Relaxed structures: In0.4375Ga0.5625P/In0.375Ga0.625As0.375P0.625 on In0.4375Ga0.5625P(001)

Each layer is strained to the substrate's lattice, and an alloy is one quasirandom cell.

Bulk In0.375Ga0.625As0.375P0.625, strained in its (001) plane (6 As, 10 Ga, 6 In and 10 P atoms), relaxed in r2SCAN+rVV10:
32
Lattice="7.9649 0 0 0 7.9649 0 0 0 11.4607" pbc="T T T"
Ga 4.031 0.039 0.643
Ga 7.963 3.899 0.608
Ga 3.985 3.953 0.589
In 7.919 0.074 0.673
As 1.993 3.879 2.008
As 5.971 3.884 2.01
As 2.103 0.1 2.124
P 5.86 0.112 2.121
In 5.973 5.992 3.516
Ga 2.03 2.028 3.6
Ga 5.933 1.986 3.552
In 1.989 5.936 3.568
P 7.951 1.979 4.853
P 3.998 2.085 4.97
P 7.946 5.995 5.045
As 4.001 5.882 5.162
In 3.984 0.093 6.549
In 7.963 0.051 6.522
Ga 4.034 3.889 6.504
In 7.914 3.938 6.469
As 2.091 3.95 7.963
P 5.871 3.946 7.972
P 1.99 0.024 8.081
P 5.975 0.021 8.081
Ga 5.899 5.939 9.315
Ga 2.019 1.973 9.396
Ga 5.945 2.015 9.353
Ga 2.068 5.988 9.356
P 7.953 2.076 10.615
P 3.996 1.981 10.722
As 7.954 5.885 10.665
P 3.998 5.988 10.766

A superlattice of the two layers (10 As, 29 Ga, 19 In and 38 P atoms), relaxed in r2SCAN:
96
Lattice="7.9649 0 0 0 7.9649 0 0 0 34.0802" pbc="T T T"
In 7.94 0.036 0.706
In 7.928 3.941 0.689
Ga 3.994 0.062 0.779
Ga 4.003 3.911 0.753
P 2.075 4.028 2.089
P 2.065 7.911 2.135
P 5.889 0.037 2.209
P 5.873 3.941 2.181
Ga 2.038 5.949 3.464
Ga 5.925 5.955 3.473
In 2.021 2.008 3.589
Ga 5.925 2.006 3.556
P 7.962 5.883 4.738
P 7.84 2.085 4.916
P 3.984 5.97 4.862
P 4.094 1.989 5.025
Ga 4.012 4.025 6.25
Ga 7.92 4.035 6.238
Ga 4.022 7.918 6.255
In 7.928 7.915 6.261
P 1.996 3.992 7.503
P 5.953 4.098 7.625
P 2.105 7.964 7.596
P 5.86 7.856 7.717
In 2.062 2.02 9.093
In 5.921 2.017 9.098
In 2.051 5.952 9.093
Ga 5.919 5.955 9.093
P 7.859 5.97 10.402
P 0.011 1.997 10.536
P 4.096 5.958 10.609
P 3.991 2.005 10.744
Ga 4.024 4.029 12.005
In 7.933 4.032 11.999
Ga 4.028 7.918 11.999
In 7.93 7.918 11.984
P 2.104 4.118 13.358
P 2.093 7.83 13.355
P 5.868 4.002 13.469
P 5.882 7.95 13.479
In 2.052 1.992 14.713
Ga 5.914 2.003 14.76
Ga 2.054 5.972 14.812
Ga 5.926 5.966 14.819
P 7.875 2.064 16.046
P 0.004 5.905 16.076
P 4.074 1.988 16.22
P 3.995 5.993 16.232
Ga 7.946 3.955 17.435
In 7.922 0.03 17.537
Ga 4.005 3.971 17.518
Ga 4.043 0.033 17.568
As 1.971 3.885 18.869
As 5.999 3.914 18.911
As 2.092 0.105 19.009
P 5.883 0.101 19.021
Ga 5.954 1.992 20.43
In 1.984 5.933 20.448
In 5.977 6 20.438
Ga 2.014 2.039 20.475
P 7.954 1.984 21.751
P 3.999 2.09 21.837
P 7.958 5.999 21.948
As 3.988 5.881 22.055
In 0.002 0.056 23.418
In 3.98 0.099 23.431
Ga 4.034 3.883 23.392
In 7.919 3.942 23.365
As 2.092 3.948 24.854
P 5.871 3.945 24.858
P 1.992 0.026 24.976
P 5.973 0.022 24.969
Ga 5.945 2.017 26.244
Ga 5.899 5.937 26.203
Ga 2.066 5.986 26.249
Ga 2.012 1.975 26.289
P 7.95 2.079 27.514
P 3.992 1.981 27.603
As 7.952 5.871 27.565
P 3.998 5.983 27.652
Ga 3.981 3.945 28.933
Ga 4.03 0.04 28.978
In 7.917 0.069 29.021
Ga 0 3.889 28.99
As 2.016 3.869 30.383
As 5.946 3.864 30.372
As 2.106 0.096 30.455
P 5.852 0.117 30.456
In 5.944 5.994 31.836
Ga 5.901 1.966 31.923
In 2.017 5.949 31.92
Ga 2.052 1.995 31.961
P 7.951 1.98 33.165
P 7.932 5.977 33.328
P 3.986 1.99 33.404
As 4.018 5.971 33.545
